Relaxed structures from a DFT study of MoO2Br2 adsorbed on Mo(110) precovered with 6.2 O per nm²

They can include metastable forms and reference structures, such as a clean host or a free molecule. Learned potentials proposed many of the starting structures, and made any amorphous part.

A slab (Br2Mo65O9), relaxed in rev-vdW-DF2 with the first 32 atoms held:
76
Lattice="10.9074 0 0 -3.6358 10.2836 0 0 0 22.5" pbc="T T F"
Mo 0 0 6
Mo 2.727 0 6
Mo 5.454 0 6
Mo 8.181 0 6
Mo -0.909 2.571 6
Mo 1.818 2.571 6
Mo 4.545 2.571 6
Mo 7.272 2.571 6
Mo -1.818 5.142 6
Mo 0.909 5.142 6
Mo 3.636 5.142 6
Mo 6.363 5.142 6
Mo -2.727 7.713 6
Mo 0 7.713 6
Mo 2.727 7.713 6
Mo 5.454 7.713 6
Mo 0.909 1.285 8.226
Mo 3.636 1.285 8.226
Mo 6.363 1.285 8.226
Mo 9.089 1.285 8.226
Mo 0 3.856 8.226
Mo 2.727 3.856 8.226
Mo 5.454 3.856 8.226
Mo 8.181 3.856 8.226
Mo -0.909 6.427 8.226
Mo 1.818 6.427 8.226
Mo 4.545 6.427 8.226
Mo 7.272 6.427 8.226
Mo -1.818 8.998 8.226
Mo 0.909 8.998 8.226
Mo 3.636 8.998 8.226
Mo 6.363 8.998 8.226
Mo 4.526 2.597 10.405
Mo -1.797 5.12 10.449
Mo 8.155 7.7 10.405
Mo -0.902 10.259 10.444
Mo -0.004 0.022 10.466
Mo 5.44 0.02 10.454
Mo 8.171 0.006 10.493
Mo -0.897 2.569 10.466
Mo 1.814 2.588 10.476
Mo 7.271 2.571 10.498
Mo 0.913 5.147 10.497
Mo 3.619 5.2 10.484
Mo 6.359 5.155 10.497
Mo -0.018 7.695 10.452
Mo 2.719 7.725 10.459
Mo 5.453 7.747 10.491
Mo 3.645 1.366 12.618
Mo 5.387 3.889 12.608
Mo -1.85 8.938 12.55
Mo 0.898 1.235 12.661
Mo 9.083 1.247 12.74
Mo 6.294 1.413 12.666
Mo 2.792 3.836 12.719
Mo 8.169 3.834 12.672
Mo -0.974 6.424 12.657
Mo 1.814 6.448 12.668
Mo 7.276 6.377 12.665
Mo 0.919 9.002 12.694
Mo 3.594 9.047 12.691
Mo 6.383 8.969 12.724
Mo -0.089 3.815 12.787
Mo 4.454 6.607 12.805
O 6.739 4.739 13.814
O 0.399 5.474 13.823
O -0.38 2.198 13.912
O 7.721 2.24 13.873
O 3.167 5.517 13.897
O 5.966 7.322 13.908
O 5.013 9.878 13.893
O -0.584 8.122 13.981
O -2.709 9.998 14.12
Mo -0.702 10.165 14.486
Br 3.039 2.46 15.131
Br 1.898 9.802 15.103

A slab (Br2Mo65O9), relaxed in rev-vdW-DF2 with the first 32 atoms held:
76
Lattice="10.9074 0 0 -3.6358 10.2836 0 0 0 22.5" pbc="T T F"
Mo 0 0 6
Mo 2.727 0 6
Mo 5.454 0 6
Mo 8.181 0 6
Mo -0.909 2.571 6
Mo 1.818 2.571 6
Mo 4.545 2.571 6
Mo 7.272 2.571 6
Mo -1.818 5.142 6
Mo 0.909 5.142 6
Mo 3.636 5.142 6
Mo 6.363 5.142 6
Mo -2.727 7.713 6
Mo 0 7.713 6
Mo 2.727 7.713 6
Mo 5.454 7.713 6
Mo 0.909 1.285 8.226
Mo 3.636 1.285 8.226
Mo 6.363 1.285 8.226
Mo 9.089 1.285 8.226
Mo 0 3.856 8.226
Mo 2.727 3.856 8.226
Mo 5.454 3.856 8.226
Mo 8.181 3.856 8.226
Mo -0.909 6.427 8.226
Mo 1.818 6.427 8.226
Mo 4.545 6.427 8.226
Mo 7.272 6.427 8.226
Mo -1.818 8.998 8.226
Mo 0.909 8.998 8.226
Mo 3.636 8.998 8.226
Mo 6.363 8.998 8.226
Mo 5.432 0.01 10.43
Mo 4.536 2.58 10.44
Mo 3.659 5.145 10.414
Mo 9.087 5.14 10.443
Mo 2.728 7.711 10.445
Mo -3.627 10.268 10.424
Mo 2.713 0.017 10.505
Mo -0.877 2.554 10.457
Mo 1.834 2.565 10.481
Mo 7.267 2.568 10.483
Mo 0.931 5.135 10.469
Mo 6.35 5.138 10.48
Mo -0.001 7.715 10.506
Mo 5.456 7.702 10.49
Mo 8.187 7.688 10.48
Mo 4.54 10.279 10.488
Mo 9.132 1.185 12.639
Mo 8.254 3.795 12.624
Mo 2.749 3.861 12.63
Mo 1.88 6.421 12.61
Mo 6.386 8.96 12.624
Mo 3.718 1.266 12.748
Mo 6.287 1.355 12.684
Mo -0.031 3.854 12.674
Mo 5.464 3.933 12.67
Mo -0.84 6.375 12.691
Mo 4.541 6.491 12.695
Mo -1.929 9.027 12.693
Mo 0.959 8.99 12.687
Mo 3.569 9.081 12.686
Mo 0.781 1.243 12.777
Mo 7.377 6.354 12.79
O 7.705 0.426 13.835
O 6.826 2.976 13.818
O 0.551 7.354 13.806
O 5.003 8.163 13.831
O -0.442 9.927 13.841
O 5.927 5.541 13.875
O -2.194 7.345 13.882
O 3.486 2.664 14.285
Mo 1.588 2.894 14.717
O 0.895 1.208 14.783
Br 2.835 5.575 14.974
Br -0.542 4.229 15.284

A slab (Br2Mo65O9), relaxed in rev-vdW-DF2 with the first 32 atoms held:
76
Lattice="10.9074 0 0 -3.6358 10.2836 0 0 0 22.5" pbc="T T F"
Mo 0 0 6
Mo 2.727 0 6
Mo 5.454 0 6
Mo 8.181 0 6
Mo -0.909 2.571 6
Mo 1.818 2.571 6
Mo 4.545 2.571 6
Mo 7.272 2.571 6
Mo -1.818 5.142 6
Mo 0.909 5.142 6
Mo 3.636 5.142 6
Mo 6.363 5.142 6
Mo -2.727 7.713 6
Mo 0 7.713 6
Mo 2.727 7.713 6
Mo 5.454 7.713 6
Mo 0.909 1.285 8.226
Mo 3.636 1.285 8.226
Mo 6.363 1.285 8.226
Mo 9.089 1.285 8.226
Mo 0 3.856 8.226
Mo 2.727 3.856 8.226
Mo 5.454 3.856 8.226
Mo 8.181 3.856 8.226
Mo -0.909 6.427 8.226
Mo 1.818 6.427 8.226
Mo 4.545 6.427 8.226
Mo 7.272 6.427 8.226
Mo -1.818 8.998 8.226
Mo 0.909 8.998 8.226
Mo 3.636 8.998 8.226
Mo 6.363 8.998 8.226
Mo -0.907 2.572 10.418
Mo 1.829 2.571 10.43
Mo 4.546 2.568 10.446
Mo 7.264 2.569 10.429
Mo 2.755 7.725 10.428
Mo 5.502 7.745 10.408
Mo -0.002 0.031 10.483
Mo 8.19 0.021 10.493
Mo 0.896 5.106 10.457
Mo 3.63 5.12 10.463
Mo 6.389 5.119 10.489
Mo 9.085 5.122 10.492
Mo -2.712 7.697 10.472
Mo -0.009 7.717 10.487
Mo -0.901 10.278 10.516
Mo 1.835 10.272 10.512
Mo 4.628 6.463 12.509
Mo 1.812 6.407 12.597
Mo 6.448 8.951 12.65
Mo 0.805 1.325 12.674
Mo 3.546 1.265 12.682
Mo 6.251 1.265 12.692
Mo 8.967 1.283 12.682
Mo 2.805 3.843 12.727
Mo 5.546 3.757 12.738
Mo 8.286 3.79 12.67
Mo 0.113 3.868 12.66
Mo 3.644 8.889 12.738
Mo -1.815 8.976 12.684
Mo 7.255 6.442 12.769
Mo -0.942 6.489 12.771
Mo 0.968 8.875 12.775
O 10.335 0.317 13.826
O 2.118 0.355 13.848
O -1.257 4.792 13.835
O 4.881 0.342 13.882
O 7.622 0.271 13.858
O 6.964 4.737 13.857
O -0.53 8.07 13.949
O 1.578 4.893 14.042
O 2.345 7.848 14.079
Mo 3.376 5.944 14.499
Br 5.717 7.302 15.015
Br 4.164 3.553 15.128

A slab (Br2Mo65O9), relaxed in rev-vdW-DF2 with the first 32 atoms held:
76
Lattice="10.9074 0 0 -3.6358 10.2836 0 0 0 22.5" pbc="T T F"
Mo 0 0 6
Mo 2.727 0 6
Mo 5.454 0 6
Mo 8.181 0 6
Mo -0.909 2.571 6
Mo 1.818 2.571 6
Mo 4.545 2.571 6
Mo 7.272 2.571 6
Mo -1.818 5.142 6
Mo 0.909 5.142 6
Mo 3.636 5.142 6
Mo 6.363 5.142 6
Mo -2.727 7.713 6
Mo 0 7.713 6
Mo 2.727 7.713 6
Mo 5.454 7.713 6
Mo 0.909 1.285 8.226
Mo 3.636 1.285 8.226
Mo 6.363 1.285 8.226
Mo 9.089 1.285 8.226
Mo 0 3.856 8.226
Mo 2.727 3.856 8.226
Mo 5.454 3.856 8.226
Mo 8.181 3.856 8.226
Mo -0.909 6.427 8.226
Mo 1.818 6.427 8.226
Mo 4.545 6.427 8.226
Mo 7.272 6.427 8.226
Mo -1.818 8.998 8.226
Mo 0.909 8.998 8.226
Mo 3.636 8.998 8.226
Mo 6.363 8.998 8.226
Mo 8.174 0.011 10.417
Mo 7.271 2.621 10.414
Mo 3.641 5.134 10.435
Mo 9.085 5.144 10.45
Mo 6.376 5.154 10.437
Mo 1.748 10.24 10.394
Mo 2.699 0.022 10.486
Mo 10.899 0.012 10.485
Mo -0.908 2.58 10.512
Mo 1.844 2.565 10.498
Mo 4.526 2.58 10.462
Mo 0.905 5.137 10.46
Mo -2.726 7.721 10.519
Mo -0.012 7.692 10.463
Mo 2.708 7.702 10.508
Mo 5.436 7.719 10.481
Mo 6.341 1.213 12.441
Mo -0.014 3.871 12.593
Mo 8.954 1.308 12.715
Mo 2.687 3.919 12.72
Mo 8.138 3.903 12.74
Mo 5.426 3.985 12.675
Mo -0.859 6.396 12.746
Mo 1.904 6.385 12.703
Mo 4.601 6.461 12.683
Mo 7.281 6.491 12.656
Mo -1.855 9.018 12.678
Mo 0.766 9.025 12.686
Mo 3.57 9.022 12.667
Mo 6.161 9.143 12.691
Mo 3.672 1.236 12.783
Mo 0.856 1.275 12.806
O -2.228 7.395 13.849
O 5.961 7.427 13.845
O 1.296 2.916 13.859
O -1.279 4.744 13.897
O 0.549 7.362 13.858
O 3.229 7.458 13.858
O -3.236 9.939 13.876
O 4.104 2.99 13.995
O 6.758 3.998 14.299
Mo 5.999 2.166 14.528
Br 4.312 0.183 15.211
Br 8.362 1.373 15.35

A slab (Br2Mo65O9), relaxed in rev-vdW-DF2 with the first 32 atoms held:
76
Lattice="10.9074 0 0 -3.6358 10.2836 0 0 0 22.5" pbc="T T F"
Mo 0 0 6
Mo 2.727 0 6
Mo 5.454 0 6
Mo 8.181 0 6
Mo -0.909 2.571 6
Mo 1.818 2.571 6
Mo 4.545 2.571 6
Mo 7.272 2.571 6
Mo -1.818 5.142 6
Mo 0.909 5.142 6
Mo 3.636 5.142 6
Mo 6.363 5.142 6
Mo -2.727 7.713 6
Mo 0 7.713 6
Mo 2.727 7.713 6
Mo 5.454 7.713 6
Mo 0.909 1.285 8.226
Mo 3.636 1.285 8.226
Mo 6.363 1.285 8.226
Mo 9.089 1.285 8.226
Mo 0 3.856 8.226
Mo 2.727 3.856 8.226
Mo 5.454 3.856 8.226
Mo 8.181 3.856 8.226
Mo -0.909 6.427 8.226
Mo 1.818 6.427 8.226
Mo 4.545 6.427 8.226
Mo 7.272 6.427 8.226
Mo -1.818 8.998 8.226
Mo 0.909 8.998 8.226
Mo 3.636 8.998 8.226
Mo 6.363 8.998 8.226
Mo 4.512 2.614 10.433
Mo 8.167 7.695 10.409
Mo 5.436 0.019 10.471
Mo 8.166 0.016 10.499
Mo 10.901 0.013 10.466
Mo 1.795 2.574 10.453
Mo 7.248 2.583 10.499
Mo 9.997 2.566 10.463
Mo -1.796 5.115 10.46
Mo 0.914 5.147 10.477
Mo 3.614 5.189 10.459
Mo 6.35 5.162 10.515
Mo 0.009 7.672 10.467
Mo 2.715 7.737 10.455
Mo 5.454 7.767 10.465
Mo -0.894 10.254 10.453
Mo -1.832 8.903 12.534
Mo 3.623 1.347 12.634
Mo 6.275 1.454 12.644
Mo 0.881 1.212 12.673
Mo 9.044 1.264 12.738
Mo 2.615 3.727 12.691
Mo 8.104 3.853 12.672
Mo 5.262 3.991 12.664
Mo -0.909 6.374 12.668
Mo 1.967 6.424 12.66
Mo 7.309 6.391 12.682
Mo 4.536 6.746 12.678
Mo 0.942 8.97 12.727
Mo 3.605 9.106 12.739
Mo -0.12 3.75 12.766
Mo 6.403 9.007 12.759
O 3.721 5.157 13.7
O 6.736 4.77 13.825
O 0.567 5.392 13.777
O -0.421 2.169 13.928
O 7.675 2.252 13.872
O 6.027 7.355 13.921
O 5.005 9.912 13.938
O -0.578 8.067 13.973
O -2.805 9.916 14.058
Mo -0.756 10.108 14.491
Br 2.903 2.385 15.16
Br 1.785 9.741 15.183

A slab (Mo64O7), relaxed in rev-vdW-DF2 with the first 32 atoms held:
71
Lattice="10.9074 0 0 -3.6358 10.2836 0 0 0 22.5" pbc="T T F"
Mo 0 0 6
Mo 2.727 0 6
Mo 5.454 0 6
Mo 8.181 0 6
Mo -0.909 2.571 6
Mo 1.818 2.571 6
Mo 4.545 2.571 6
Mo 7.272 2.571 6
Mo -1.818 5.142 6
Mo 0.909 5.142 6
Mo 3.636 5.142 6
Mo 6.363 5.142 6
Mo -2.727 7.713 6
Mo 0 7.713 6
Mo 2.727 7.713 6
Mo 5.454 7.713 6
Mo 0.909 1.285 8.226
Mo 3.636 1.285 8.226
Mo 6.363 1.285 8.226
Mo 9.089 1.285 8.226
Mo 0 3.856 8.226
Mo 2.727 3.856 8.226
Mo 5.454 3.856 8.226
Mo 8.181 3.856 8.226
Mo -0.909 6.427 8.226
Mo 1.818 6.427 8.226
Mo 4.545 6.427 8.226
Mo 7.272 6.427 8.226
Mo -1.818 8.998 8.226
Mo 0.909 8.998 8.226
Mo 3.636 8.998 8.226
Mo 6.363 8.998 8.226
Mo -2.735 7.735 10.432
Mo 2.716 7.727 10.436
Mo -0.909 10.281 10.438
Mo 5.444 0.009 10.46
Mo 8.171 0.005 10.499
Mo 10.896 0.008 10.45
Mo -0.909 2.569 10.455
Mo 1.774 2.578 10.458
Mo 4.509 2.577 10.45
Mo 7.273 2.567 10.485
Mo -1.801 5.144 10.465
Mo 6.365 5.148 10.511
Mo 0.893 5.153 10.476
Mo 3.61 5.154 10.499
Mo 0.005 7.715 10.459
Mo 5.444 7.726 10.495
Mo 0.955 1.238 12.585
Mo 3.621 1.322 12.59
Mo -1.011 6.444 12.6
Mo -1.837 8.975 12.563
Mo 0.892 9.062 12.591
Mo 9.148 1.218 12.746
Mo 6.277 1.439 12.658
Mo 8.168 3.802 12.663
Mo 2.78 3.881 12.653
Mo 5.407 3.905 12.696
Mo 7.28 6.353 12.704
Mo 1.718 6.561 12.683
Mo 4.349 6.575 12.725
Mo 6.383 8.909 12.7
Mo 3.546 9.062 12.68
Mo -0.055 3.834 12.788
O 0.411 5.508 13.824
O -0.284 2.17 13.877
O 7.738 2.171 13.854
O 6.84 4.723 13.866
O 4.048 4.859 13.866
O 5.909 7.304 13.86
O 4.96 9.846 13.851
